Relaxed surfaces of CaBeSi2S6 (P4/nbm)

Miller indices refer to the conventional cell with roughly a = 7.1 Å, c = 16.6 Å. A slab's termination, or an adsorbate's site, needn't be the most stable one. Unless it was free, the lattice is the bulk crystal's, which may come from another functional.

A (100) slab (8 Be, 8 Ca, 48 S and 16 Si atoms), relaxed in r2SCAN+rVV10:
80
Lattice="7.1299 0 0 0 16.5956 0 0 0 28.0101" pbc="T T F"
S 0.993 6.787 7.242
S 6.136 9.809 7.242
S 5.794 4.023 7.445
S 1.336 12.573 7.445
S 1.212 1.347 7.513
S 5.918 15.249 7.513
Si 0 8.298 8.385
Be 7.088 2.728 8.519
Si 6.95 5.461 8.466
Si 0.18 11.134 8.466
Be 0.042 13.867 8.519
Si 0 0 8.621
Ca 3.513 2.745 8.879
Ca 3.617 13.85 8.879
S 5.894 6.982 9.541
S 1.236 9.613 9.541
S 1.067 4.164 9.655
S 6.063 12.432 9.655
S 5.979 1.405 9.77
S 1.151 15.19 9.77
S 2.393 1.383 11.134
S 4.691 4.12 11.095
S 2.393 6.899 11.07
S 4.737 9.696 11.07
S 2.439 12.476 11.095
S 4.736 15.213 11.134
Ca 7.106 2.792 12.157
Si 3.525 5.506 12.219
Si 3.565 8.298 12.178
Si 3.605 11.09 12.219
Ca 0.024 13.804 12.157
Si 3.565 0 12.271
Be 3.543 2.754 12.261
Be 3.587 13.842 12.261
S 4.696 6.899 13.322
S 2.433 9.697 13.322
S 4.702 1.412 13.39
S 2.376 4.123 13.366
S 4.753 12.473 13.366
S 2.428 15.184 13.39
S 1.137 1.412 14.62
S 5.941 4.123 14.645
S 1.189 12.473 14.645
S 5.993 15.184 14.62
S 1.131 6.899 14.688
S 5.998 9.697 14.688
Si 0 0 15.74
Be 7.108 2.754 15.749
Be 0.022 13.842 15.749
Si 7.09 5.506 15.791
Si 0 8.298 15.832
Si 0.04 11.09 15.791
Ca 3.541 2.792 15.853
Ca 3.589 13.804 15.853
S 5.958 1.383 16.877
S 1.126 4.12 16.915
S 5.958 6.899 16.94
S 1.172 9.696 16.94
S 6.004 12.476 16.915
S 1.171 15.213 16.877
S 2.414 1.405 18.241
S 4.716 15.19 18.241
S 4.632 4.164 18.355
S 2.498 12.432 18.355
S 2.329 6.982 18.469
S 4.801 9.613 18.469
Ca 7.078 2.745 19.131
Ca 0.052 13.85 19.131
Si 3.565 0 19.39
Be 3.523 2.728 19.491
Si 3.385 5.461 19.544
Si 3.745 11.134 19.544
Be 3.607 13.867 19.491
Si 3.565 8.298 19.626
S 4.777 1.347 20.497
S 2.353 15.249 20.497
S 2.229 4.023 20.566
S 4.901 12.573 20.566
S 4.558 6.787 20.768
S 2.571 9.809 20.768

A (112) slab (12 Be, 12 Ca, 72 S and 24 Si atoms), relaxed in r2SCAN+rVV10:
120
Lattice="10.0832 0 0 0 19.4187 0 0 0 29.4039" pbc="T T F"
Be 2.521 0.737 8.043
S 2.521 5.168 8.164
S 0.895 1.972 8.284
S 4.147 1.972 8.284
S 2.521 18.251 8.365
Si 2.521 3.152 8.94
S 7.562 1.134 9.306
Si 7.562 3.1 9.623
S 7.562 7.725 9.575
Be 7.562 13.074 9.635
S 5.955 4.431 9.673
S 9.17 4.431 9.673
S 5.94 14.265 9.782
S 9.185 14.265 9.782
S 7.562 17.428 9.756
Ca 0.228 18.949 9.765
Ca 4.813 18.949 9.765
S 7.562 11.121 9.946
Si 2.521 5.668 10.231
Si 7.562 5.742 10.291
Si 7.562 15.431 10.513
S 2.521 13.378 10.628
S 0.924 6.942 10.888
S 4.117 6.942 10.888
S 2.521 3.699 11.028
S 2.521 10.19 10.962
Ca 0.052 11.934 11.128
Ca 4.99 11.934 11.128
S 2.521 0.329 11.344
S 0.901 16.535 11.472
S 4.14 16.535 11.472
Si 2.521 8.157 11.609
Si 2.521 15.166 11.631
Si 7.562 8.134 11.7
Be 7.562 17.804 11.839
Be 7.562 10.677 12.045
Be 2.521 17.777 12.054
S 7.562 6.12 12.381
S 5.941 9.347 12.374
S 9.184 9.347 12.374
S 7.562 2.737 12.52
S 7.562 15.871 12.619
S 5.932 18.974 12.563
S 9.193 18.974 12.563
S 7.562 12.602 12.759
Be 2.521 10.504 13.072
Si 7.562 0.72 13.229
Si 2.521 0.716 13.423
S 2.521 8.492 13.73
S 0.902 11.661 13.845
S 4.139 11.661 13.845
S 2.521 14.88 13.841
S 0.909 1.935 14.115
S 4.132 1.935 14.115
S 2.521 5.156 14.088
Ca 5.086 16.618 14.176
Ca 10.039 16.618 14.176
S 2.521 18.147 14.16
Si 7.562 3.187 14.625
Si 2.521 12.851 14.55
Si 2.521 3.142 14.779
Si 7.562 12.897 14.854
S 7.562 7.601 15.244
Ca 0.044 9.13 15.227
Ca 4.997 9.13 15.227
S 7.562 1.174 15.316
S 5.951 4.394 15.289
S 9.174 4.394 15.289
S 7.562 10.868 15.563
S 5.944 14.087 15.559
S 9.181 14.087 15.559
S 7.562 17.256 15.674
Si 7.562 5.613 15.981
Si 2.521 5.609 16.175
Be 7.562 15.244 16.332
S 2.521 13.146 16.645
S 0.89 6.774 16.841
S 4.152 6.774 16.841
S 2.521 9.877 16.784
S 2.521 3.593 16.884
S 2.521 0.209 17.023
S 0.899 16.401 17.03
S 4.142 16.401 17.03
Be 7.562 7.971 17.35
Be 2.521 15.071 17.358
Be 2.521 7.944 17.565
Si 2.521 17.614 17.704
Si 7.562 10.582 17.773
Si 7.562 17.591 17.795
S 5.943 9.213 17.932
S 9.182 9.213 17.932
S 7.562 6.001 18.06
Ca 5.093 13.814 18.276
Ca 10.032 13.814 18.276
S 7.562 2.631 18.375
S 7.562 15.558 18.442
S 5.966 18.806 18.516
S 9.159 18.806 18.516
S 7.562 12.37 18.776
Si 2.521 10.317 18.891
Si 2.521 0.588 19.113
Si 7.562 0.661 19.173
S 2.521 14.627 19.457
Ca 5.27 6.799 19.639
Ca 9.855 6.799 19.639
S 2.521 8.32 19.648
S 0.898 11.483 19.622
S 4.143 11.483 19.622
S 0.913 1.899 19.731
S 4.128 1.899 19.731
Si 2.521 3.23 19.781
Be 2.521 12.674 19.769
S 2.521 18.023 19.829
S 2.521 5.196 20.098
Si 7.562 3.177 20.464
S 7.562 7.497 21.038
S 5.937 4.358 21.12
S 9.188 4.358 21.12
S 7.562 1.161 21.239
Be 7.562 5.592 21.361

A (112) slab (20 Be, 20 Ca, 120 S and 40 Si atoms), relaxed in r2SCAN+rVV10:
200
Lattice="10.0832 0 0 0 19.4187 0 0 0 38.0212" pbc="T T F"
Be 2.521 0.776 7.991
S 0.896 2.011 8.232
S 4.146 2.011 8.232
S 2.521 5.214 8.154
S 2.521 18.289 8.316
Si 2.521 3.192 8.903
S 7.562 1.15 9.308
Si 7.562 3.115 9.634
S 7.562 7.703 9.625
Be 7.562 13.026 9.593
S 5.951 4.431 9.734
S 9.173 4.431 9.734
S 5.94 14.232 9.706
S 9.185 14.232 9.706
S 7.562 17.423 9.675
Ca 0.222 19.007 9.704
Ca 4.82 19.007 9.704
S 7.562 11.076 9.92
Si 2.521 5.692 10.23
Si 7.562 5.736 10.367
Si 7.562 15.413 10.413
S 2.521 13.35 10.734
S 0.925 6.951 10.904
S 4.116 6.951 10.904
S 2.521 3.705 10.994
S 2.521 10.188 10.997
Ca 0.009 11.912 11.149
Ca 5.032 11.912 11.149
S 2.521 0.325 11.287
S 0.9 16.523 11.423
S 4.141 16.523 11.423
Si 2.521 15.193 11.599
Si 7.562 8.133 11.746
Si 2.521 8.157 11.661
Be 7.562 17.81 11.758
Be 2.521 17.786 12.002
Be 7.562 10.668 12.058
S 5.938 9.336 12.405
S 9.187 9.336 12.405
S 7.562 6.124 12.457
S 7.562 15.864 12.519
S 5.938 18.985 12.5
S 9.186 18.985 12.5
S 7.562 2.772 12.577
S 7.562 12.612 12.679
Be 2.521 10.473 13.102
Si 7.562 0.728 13.203
Si 2.521 0.728 13.37
S 2.521 8.492 13.775
S 0.897 11.632 13.882
S 4.145 11.632 13.882
S 2.521 14.83 13.907
S 0.911 1.952 14.041
S 4.131 1.952 14.041
S 2.521 5.186 14
Ca 5.152 16.582 14.071
Ca 9.973 16.582 14.071
S 2.521 18.142 14.087
Si 2.521 12.769 14.604
Si 2.521 3.177 14.709
Si 7.562 3.167 14.694
Si 7.562 12.727 14.811
S 7.562 1.124 15.304
Ca 5.137 9.241 15.338
Ca 9.987 9.241 15.338
S 5.958 4.357 15.421
S 9.167 4.357 15.421
S 7.562 7.575 15.486
S 5.948 14.01 15.489
S 9.176 14.01 15.489
S 7.562 17.199 15.499
S 7.562 10.792 15.553
Si 2.521 5.608 16.093
Si 7.562 5.561 16.163
Be 7.562 15.156 16.168
Be 2.521 15.251 16.219
S 2.521 13.247 16.68
S 2.521 3.592 16.797
S 0.89 6.786 16.79
S 4.151 6.786 16.79
S 2.521 9.948 16.828
S 2.521 0.191 16.93
S 0.905 16.368 16.855
S 4.137 16.368 16.855
Be 2.521 7.949 17.481
Be 7.562 7.914 17.59
Si 7.562 17.536 17.601
Si 2.521 17.582 17.568
S 7.562 5.899 18.27
S 5.949 9.052 18.319
S 9.176 9.052 18.319
Ca 5.081 13.867 18.324
Ca 10.044 13.867 18.324
S 7.562 15.519 18.268
S 5.954 18.755 18.289
S 9.171 18.755 18.289
S 7.562 2.576 18.352
S 7.562 12.284 18.471
Si 2.521 10.276 18.946
Si 7.562 0.542 18.995
Si 2.521 0.552 19.027
Si 7.562 10.236 19.075
S 2.521 8.229 19.551
S 0.913 1.758 19.733
S 4.129 1.758 19.733
Ca 0.04 6.646 19.698
Ca 5.002 6.646 19.698
S 0.908 11.46 19.703
S 4.134 11.46 19.703
S 2.521 17.936 19.669
S 2.521 4.993 19.754
S 2.521 14.613 19.751
Si 2.521 2.976 20.421
Be 2.521 12.598 20.431
Si 7.562 2.93 20.454
Be 7.562 12.563 20.541
S 7.562 0.902 21.092
S 5.946 4.145 21.166
S 9.179 4.145 21.166
S 7.562 10.564 21.193
S 5.932 13.726 21.231
S 9.193 13.726 21.231
S 7.562 16.92 21.224
S 7.562 7.265 21.341
Be 7.562 5.261 21.802
Be 2.521 5.356 21.853
Si 7.562 14.905 21.928
Si 2.521 14.951 21.858
S 2.521 3.313 22.522
S 0.907 6.503 22.532
S 4.135 6.503 22.532
S 2.521 9.72 22.468
S 2.521 12.938 22.535
S 0.916 16.155 22.601
S 4.126 16.155 22.601
Ca 0.096 11.271 22.683
Ca 4.946 11.271 22.683
S 2.521 19.388 22.717
Si 2.521 7.786 23.211
Si 2.521 17.345 23.327
Si 7.562 17.335 23.312
Si 7.562 7.743 23.417
S 7.562 2.371 23.934
Ca 0.11 3.93 23.95
Ca 4.932 3.93 23.95
S 7.562 15.327 24.021
S 5.952 18.56 23.98
S 9.172 18.56 23.98
S 7.562 5.682 24.114
S 5.939 8.88 24.139
S 9.186 8.88 24.139
S 7.562 12.02 24.246
Si 7.562 0.365 24.652
Si 2.521 0.365 24.818
Be 7.562 10.04 24.92
S 2.521 7.9 25.342
S 2.521 17.741 25.445
S 0.897 1.527 25.521
S 4.145 1.527 25.521
S 2.521 4.649 25.502
S 0.896 11.177 25.616
S 4.145 11.177 25.616
S 2.521 14.388 25.565
Be 7.562 2.726 26.02
Be 2.521 9.844 25.963
Be 2.521 2.703 26.263
Si 2.521 12.379 26.275
Si 7.562 5.319 26.422
Si 7.562 12.356 26.361
S 5.942 3.989 26.598
S 9.183 3.989 26.598
S 7.562 0.768 26.734
Ca 5.051 8.6 26.872
Ca 10.074 8.6 26.872
S 7.562 10.325 27.024
S 7.562 16.807 27.027
S 5.967 13.561 27.117
S 9.158 13.561 27.117
S 7.562 7.162 27.287
Si 2.521 5.099 27.608
Si 2.521 14.776 27.654
Si 7.562 14.82 27.791
S 2.521 9.437 28.101
Ca 5.264 1.506 28.318
Ca 9.861 1.506 28.318
S 2.521 3.09 28.346
S 0.899 6.28 28.315
S 4.143 6.28 28.315
S 0.91 16.081 28.288
S 4.132 16.081 28.288
Be 2.521 7.486 28.428
S 2.521 12.809 28.396
Si 2.521 17.397 28.388
S 2.521 19.362 28.713
Si 7.562 17.321 29.118
S 7.562 2.223 29.705
S 5.937 18.501 29.79
S 9.187 18.501 29.79
S 7.562 15.299 29.867
Be 7.562 0.317 30.031

A (203) slab (16 Be, 16 Ca, 96 S and 32 Si atoms), relaxed in r2SCAN+rVV10 with the first 62 atoms held:
160
Lattice="7.1299 0 0 0 39.4864 0 0 0 27.4394" pbc="T T F"
S 4.7 4.908 12.027
S 5.986 11.466 12.003
S 4.713 18.023 11.983
S 5.994 24.651 12.027
S 4.708 31.209 12.003
S 5.982 37.766 11.983
Si 3.565 3.113 12.221
Be 0 9.711 12.233
Ca 3.565 9.695 12.223
Ca 0 16.273 12.22
Be 3.565 16.257 12.21
Si 0 22.856 12.221
Ca 0 29.439 12.223
Be 3.565 29.454 12.233
Be 0 36 12.21
Ca 3.565 36.016 12.22
S 4.7 1.318 12.415
S 4.708 14.502 12.44
S 5.994 21.061 12.415
S 5.986 34.246 12.44
S 5.982 7.945 12.46
S 4.713 27.688 12.46
S 1.135 0.617 13.503
S 2.417 7.258 13.527
S 1.143 13.81 13.514
S 2.43 20.36 13.503
S 1.148 27.001 13.527
S 2.422 33.553 13.514
Si 3.565 5.472 13.742
Si 0 12.019 13.72
Si 3.565 18.565 13.697
Si 0 25.216 13.742
Si 3.565 31.762 13.72
Si 0 38.308 13.697
S 2.43 3.677 13.936
S 1.143 10.227 13.926
S 2.417 16.78 13.912
S 1.135 23.421 13.936
S 2.422 29.97 13.926
S 1.148 36.523 13.912
S 5.994 2.976 15.024
S 4.708 9.535 15
S 5.982 16.092 14.979
S 4.7 22.72 15.024
S 5.986 29.278 15
S 4.713 35.835 14.979
Si 0 1.182 15.218
Ca 0 7.764 15.219
Be 3.565 7.78 15.229
Be 0 14.326 15.207
Ca 3.565 14.342 15.217
Si 3.565 20.925 15.218
Be 0 27.523 15.229
Ca 3.565 27.508 15.219
Ca 0 34.085 15.217
Be 3.565 34.069 15.207
S 5.986 12.571 15.436
S 4.7 19.13 15.412
S 4.708 32.314 15.436
S 5.994 38.873 15.412
S 4.713 6.014 15.457
S 5.982 25.757 15.457
S 1.246 4.349 7.563
S 2.319 24.092 7.563
S 0.92 0.704 7.671
S 2.645 20.447 7.671
Si 0.45 2.531 8.256
Si 3.115 22.274 8.256
S 5.994 6.829 8.938
S 4.7 26.572 8.938
S 4.651 0.233 8.962
S 4.789 13.357 8.99
S 6.044 19.976 8.962
S 5.906 33.1 8.99
Si 0.025 5.079 9.205
Si 3.54 24.822 9.205
S 6.038 16.496 9.429
Ca 3.825 18.162 9.401
S 4.657 36.239 9.429
Ca 6.87 37.905 9.401
S 6.047 3.241 9.485
S 4.645 9.859 9.465
Ca 6.857 11.435 9.485
Be 3.866 11.618 9.537
Be 6.887 18.193 9.529
S 4.648 22.984 9.485
S 6.05 29.602 9.465
Ca 3.838 31.178 9.485
Be 6.829 31.361 9.537
Be 3.808 37.937 9.529
S 2.454 15.759 10.438
S 1.111 35.503 10.438
S 2.436 2.551 10.495
S 1.145 9.179 10.488
S 1.129 22.295 10.495
S 2.42 28.922 10.488
Si 3.561 0.735 10.681
Si 7.084 7.441 10.703
Si 3.626 13.996 10.657
Si 0.004 20.478 10.681
Si 3.611 27.184 10.703
Si 7.069 33.74 10.657
S 2.376 12.228 10.804
S 1.189 31.972 10.804
S 1.152 5.669 10.897
S 1.213 18.738 10.901
S 2.413 25.412 10.897
S 2.352 38.481 10.901
S 1.207 5.311 16.47
S 2.416 11.925 16.484
S 1.149 18.338 16.545
S 2.358 25.054 16.47
S 1.149 31.668 16.484
S 2.416 38.082 16.545
Si 3.605 10.188 16.734
Si 7.086 16.556 16.741
Si 7.089 29.931 16.734
Si 3.609 36.3 16.741
Si 7.09 3.611 16.769
Si 3.605 23.354 16.769
S 1.078 1.781 16.976
S 2.407 8.389 16.957
S 1.142 14.824 16.953
S 2.487 21.524 16.976
S 1.158 28.133 16.957
S 2.423 34.567 16.953
S 6.219 7.708 17.892
Be 3.854 12.454 17.893
S 4.476 27.451 17.892
Be 6.841 32.198 17.893
S 4.634 1.016 17.982
Ca 6.935 12.411 18.029
S 4.722 14.149 17.972
S 6.061 20.759 17.982
Ca 3.76 32.154 18.029
S 5.973 33.892 17.972
Ca 3.567 5.599 18.099
Ca 7.128 25.342 18.099
Si 0.02 18.898 18.237
Si 3.545 38.641 18.237
Be 0.154 5.914 18.272
Be 3.411 25.658 18.272
S 6.068 4.204 18.512
S 4.682 10.665 18.452
S 5.979 17.164 18.498
S 4.627 23.948 18.512
S 6.013 30.408 18.452
S 4.716 36.907 18.498
Si 0.837 8.434 18.865
Si 2.728 28.177 18.865
Si 3.089 1.659 19.221
Si 0.476 21.403 19.221
S 1.012 10.281 19.62
S 2.553 30.024 19.62
S 2.606 3.475 19.834
S 1.49 6.649 19.768
S 0.959 23.218 19.834
S 2.075 26.392 19.768
S 1.261 19.582 19.885
S 2.304 39.325 19.885

A (213) slab (16 Be, 16 Ca, 96 S and 32 Si atoms), relaxed in r2SCAN+rVV10 with the first 80 atoms held:
160
Lattice="15.9429 0 0 -3.1886 19.1551 0 0 0 28.7304" pbc="T T F"
Si 14.349 1.613 12.273
Be 3.189 4.787 12.283
Ca 11.16 4.771 12.292
Si 7.971 7.962 12.293
Be 12.754 11.136 12.304
Ca 4.783 11.152 12.294
Si 1.594 14.311 12.314
Si 6.377 17.539 12.293
S 12.825 0.143 12.534
S 1.649 3.352 12.518
S 6.437 6.498 12.547
S 11.22 9.71 12.535
S 0.055 12.855 12.561
S 4.854 16.069 12.554
S 9.058 0.361 12.912
S 13.835 3.581 12.915
S 2.677 6.724 12.937
S 7.46 9.936 12.926
S 1.087 16.288 12.933
S 3.696 0.432 13.035
S 8.485 3.635 13.01
S 13.266 6.784 13.042
S 2.106 9.996 13.03
S 12.241 13.084 12.958
S 6.89 13.139 13.052
S 11.668 16.359 13.056
S -0.071 0.65 13.413
S 4.728 3.864 13.407
S 9.506 7.009 13.433
S -1.654 10.221 13.421
S 3.134 13.368 13.45
S 7.9 16.577 13.434
Si 3.189 2.409 13.654
Ca 0 5.567 13.674
Be 7.971 5.583 13.664
Si 12.754 8.758 13.675
Be 1.594 11.932 13.685
Ca 9.566 11.949 13.676
Si 6.377 15.107 13.695
Si 11.16 18.335 13.675
Si 7.971 3.205 15.035
Be 12.754 6.38 15.045
Ca 4.783 6.363 15.055
Si 1.594 9.554 15.056
Ca -1.594 12.745 15.057
Be 6.377 12.728 15.066
Si 11.16 15.903 15.076
Si 0 19.132 15.056
S 6.448 1.735 15.296
S 11.215 4.944 15.281
S 0.06 8.091 15.309
S 4.843 11.303 15.298
S 9.62 14.448 15.323
S -1.523 17.662 15.317
S 2.681 1.953 15.675
S 7.458 5.173 15.678
S 12.243 8.316 15.7
S 1.083 11.528 15.689
S 5.864 14.677 15.72
S 10.652 17.88 15.695
S 13.262 2.024 15.798
S 2.108 5.227 15.772
S 6.889 8.376 15.804
S 11.671 11.588 15.793
S 0.513 14.731 15.815
S 5.291 17.951 15.818
S 9.495 2.242 16.176
S 14.294 5.456 16.17
S 3.128 8.601 16.195
S 7.911 11.814 16.184
S 12.7 14.96 16.212
S 1.523 18.169 16.197
Si 7.971 0.773 16.437
Si 12.754 4.001 16.416
Be 1.594 7.176 16.427
Ca 9.566 7.159 16.436
Si 6.377 10.35 16.437
Ca 3.189 13.541 16.438
Be 11.16 13.525 16.448
Si 0 16.699 16.458
S -2.532 16.496 7.526
S 1.282 0.918 7.722
Si -2.661 18.382 8.421
Si 12.709 15.919 9.511
S 11.178 14.481 9.705
S 8.014 1.752 9.75
S 4.332 2.094 9.807
Ca 1.568 3.02 9.798
S 1.646 8.168 9.769
S 0.041 17.758 9.841
S 12.72 5.046 9.87
S 13.845 8.493 9.867
Ca 11.075 9.755 9.874
Be 9.451 3.222 9.95
Be 3.09 9.617 9.972
S 12.196 17.936 10.139
Si 4.587 0.148 10.165
S 9.077 5.09 10.167
S 3.638 5.202 10.232
S 2.742 11.496 10.234
S 14.854 2.08 10.257
S 8.544 8.434 10.29
S 13.297 11.589 10.251
S 2.094 14.756 10.254
S 6.843 17.971 10.257
Si 14.007 6.551 10.403
S 11.109 2.228 10.623
S 4.73 8.621 10.652
S 9.504 11.801 10.715
S -1.722 14.995 10.663
S 3.095 18.252 10.714
S -0.147 5.53 10.79
Si 9.555 0.827 10.874
Be 14.272 3.987 10.879
Ca 6.644 4.114 10.93
Si 3.169 7.21 10.891
Ca 0.225 10.405 10.949
Si 12.686 13.501 10.916
Si 1.611 16.682 10.928
Be 8.4 10.274 11.122
Be 5.949 8.038 17.609
Si 12.738 1.63 17.802
Si 1.663 4.811 17.814
Ca 14.124 7.907 17.782
Si 11.179 11.102 17.839
Ca 7.705 14.198 17.801
S -1.447 12.782 17.94
Be 0.077 14.325 17.851
Si 4.794 17.485 17.856
S 11.254 0.06 18.017
S 4.845 6.511 18.016
S 0.128 3.317 18.068
S 9.619 9.691 18.079
S 3.239 16.084 18.107
Si 0.341 11.761 18.328
S 5.805 9.878 18.441
S 7.506 0.341 18.474
S 12.255 3.556 18.476
S 1.052 6.723 18.479
S 11.607 6.815 18.497
S 10.711 13.11 18.498
S -0.505 16.232 18.473
S 2.153 0.375 18.592
S 5.272 13.222 18.564
Si 9.762 18.163 18.566
Be 11.259 8.695 18.758
Be 4.898 15.09 18.78
S 14.307 0.554 18.889
Ca 3.273 8.557 18.856
S 0.504 9.819 18.863
S 1.629 13.266 18.86
Ca 12.781 15.292 18.933
S 10.016 16.218 18.923
S 3.171 3.83 19.025
S 12.703 10.144 18.962
S 6.334 16.56 18.98
Si 1.64 2.393 19.219
Si -2.122 19.085 20.309
S -2.877 17.394 21.008
S 0.938 1.815 21.204

A (103) slab (12 Be, 12 Ca, 72 S and 24 Si atoms), relaxed in r2SCAN+rVV10 with the first 40 atoms held:
120
Lattice="7.1299 0 0 0 27.0727 0 0 0 26.7921" pbc="T T F"
S 1.135 2.233 11.923
S 4.713 6.749 11.948
S 1.143 11.232 11.903
S 4.708 15.758 11.921
S 1.148 20.233 11.881
S 4.7 24.769 11.89
Si 0 3.991 12.336
Ca 0 8.479 12.305
Be 3.565 8.49 12.32
Si 0 12.99 12.303
Ca 0 17.501 12.302
Be 3.565 17.489 12.287
Si 0 21.989 12.271
Si 3.565 26.526 12.303
S 4.7 1.211 12.716
S 1.148 5.746 12.726
S 4.708 10.222 12.686
S 1.143 14.748 12.704
S 4.713 19.23 12.659
S 1.135 23.746 12.684
S 5.982 3.933 14.133
S 2.422 8.415 14.088
S 5.986 12.941 14.106
S 2.417 17.417 14.066
S 5.994 21.952 14.076
S 2.43 26.489 14.108
Si 3.565 1.174 14.521
Be 0 5.674 14.505
Ca 3.565 5.662 14.49
Si 3.565 10.173 14.489
Be 0 14.672 14.472
Ca 3.565 14.684 14.487
Si 3.565 19.172 14.456
Si 0 23.709 14.489
S 5.982 16.414 14.844
S 2.417 2.929 14.911
S 5.986 7.405 14.871
S 2.422 11.931 14.889
S 2.43 20.929 14.869
S 5.994 25.467 14.902
S 0.676 8.186 6.798
S 4.46 3.502 6.97
S 0.953 16.667 7.247
S 0.914 25.76 7.203
S 4.775 12.448 7.514
S 4.826 21.485 7.482
Si 0.28 9.566 8.102
Ca 6.935 14.083 8.133
Ca 6.922 23.156 8.137
Si 3.966 4.956 8.158
Be 3.875 14.002 8.179
Be 3.891 23.017 8.15
Si 0.4 0.233 8.328
S 1.241 2.148 8.313
S 1.194 11.437 8.34
S 4.692 15.875 8.282
S 1.292 20.161 8.321
S 4.668 24.905 8.268
S 4.799 6.872 8.36
Si 0.667 18.16 8.532
S 2.415 23.023 9.628
S 2.516 5.027 9.694
S 6.076 9.549 9.744
S 2.428 14.028 9.683
S 6.023 0.47 9.755
S 6.139 18.443 9.814
Ca 3.732 20.316 9.814
Ca 3.696 11.32 9.876
Si 0.033 2.272 10.102
Si 3.588 6.841 10.129
Be 0.03 11.338 10.13
Si 3.6 15.762 10.062
Be 0.069 20.265 10.083
Si 3.57 24.781 10.055
S 2.418 17.551 10.424
S 6.044 4.028 10.473
S 2.431 8.568 10.496
S 5.972 13.032 10.536
S 6.001 21.989 10.479
S 2.417 26.528 10.498
S 4.694 1.174 16.313
S 4.722 10.13 16.256
S 1.134 14.595 16.296
S 4.651 19.135 16.319
S 1.148 23.708 16.294
S 1.147 5.612 16.368
Be 3.496 2.898 16.709
Si 7.095 7.401 16.73
Be 3.534 11.825 16.662
Si 7.107 16.322 16.663
Si 3.532 20.89 16.69
Si 7.125 25.455 16.737
Ca 6.999 11.843 16.916
Ca 6.963 2.847 16.978
S 4.556 4.72 16.978
S 4.619 13.614 17.048
S 4.671 22.693 17.037
S 1.137 9.134 17.109
S 1.049 18.136 17.098
S 1.15 0.14 17.164
Si 2.898 5.002 18.26
S 5.896 16.291 18.432
S 2.273 3.002 18.471
S 6.003 7.288 18.511
S 2.371 11.725 18.452
S 2.324 21.014 18.479
Si 3.165 22.93 18.464
S 6.027 25.331 18.524
Be 6.804 0.145 18.642
Be 6.82 9.161 18.613
Si 6.729 18.207 18.635
Ca 3.773 0.007 18.655
Ca 3.76 9.08 18.659
Si 3.285 13.597 18.69
S 5.869 1.678 19.31
S 5.92 10.715 19.278
S 2.612 6.495 19.545
S 2.651 24.475 19.589
S 6.235 19.661 19.822
S 2.889 14.977 19.994

A (101) slab (8 Be, 8 Ca, 48 S and 16 Si atoms), relaxed in r2SCAN+rVV10:
80
Lattice="7.1299 0 0 0 18.0624 0 0 0 28.0483" pbc="T T F"
S 1.241 2.528 7.498
S 4.76 11.722 7.537
S 0.923 17.028 8.189
Be 3.862 10.029 8.268
S 4.676 8.293 8.435
Ca 6.829 9.919 8.431
Si 0.443 0.855 8.482
S 5.985 5.175 8.459
S 2.294 14.147 8.566
Si 0.024 3.498 9.002
Si 3.494 12.508 9.074
S 2.358 10.719 9.477
S 6.047 1.738 9.596
S 1.099 7.763 9.632
S 4.718 16.64 9.63
Si 7.083 6.044 10.1
Be 3.497 14.983 10.09
Ca 0.006 15.092 10.308
S 1.182 4.348 10.555
S 2.46 1.117 10.732
S 4.662 13.309 10.679
S 5.908 10.229 10.957
Ca 3.606 8.411 11.076
Si 3.618 17.428 11.222
Be 7.098 8.51 11.315
S 5.966 6.774 11.752
S 2.401 15.769 11.772
S 4.693 3.726 11.864
S 1.142 12.755 11.929
Si 3.555 1.992 12.354
Si 0.013 11.037 12.496
S 4.694 0.265 12.846
S 2.393 6.292 12.938
S 1.158 9.274 12.872
S 5.989 15.259 13.009
Si 3.539 4.579 13.448
Be 0.015 13.549 13.528
Ca 3.562 13.549 13.454
S 2.394 2.839 13.925
S 4.689 8.766 13.968
S 6.006 11.879 14.081
S 1.171 17.806 14.124
Be 3.55 7.097 14.52
Ca 0.003 7.096 14.594
Si 0.026 16.066 14.6
S 4.706 5.386 15.039
S 1.172 14.354 15.111
S 6.001 2.318 15.202
S 2.407 11.371 15.176
Si 3.552 9.608 15.552
Si 0.01 0.591 15.694
S 2.423 7.89 16.119
S 6.002 16.919 16.185
S 1.164 4.876 16.276
S 4.729 13.872 16.296
Be 3.597 12.135 16.733
Si 7.077 3.217 16.826
Ca 7.089 12.234 16.972
S 4.787 10.417 17.091
S 1.105 1.466 17.316
S 6.033 7.337 17.369
S 2.383 16.297 17.494
Ca 3.559 5.553 17.74
Si 3.612 14.602 17.948
Be 0.068 5.662 17.959
S 5.976 4.005 18.418
S 2.466 12.882 18.416
S 4.648 0.844 18.452
S 1.207 9.926 18.572
Si 0.071 8.137 18.974
Si 3.541 17.148 19.046
S 1.271 6.498 19.482
Si 3.122 1.728 19.567
Ca 3.866 10.727 19.617
S 6.019 12.353 19.613
S 4.71 15.47 19.589
Be 6.832 10.616 19.78
S 2.642 3.617 19.859
S 5.934 8.923 20.511
S 2.324 0.055 20.55
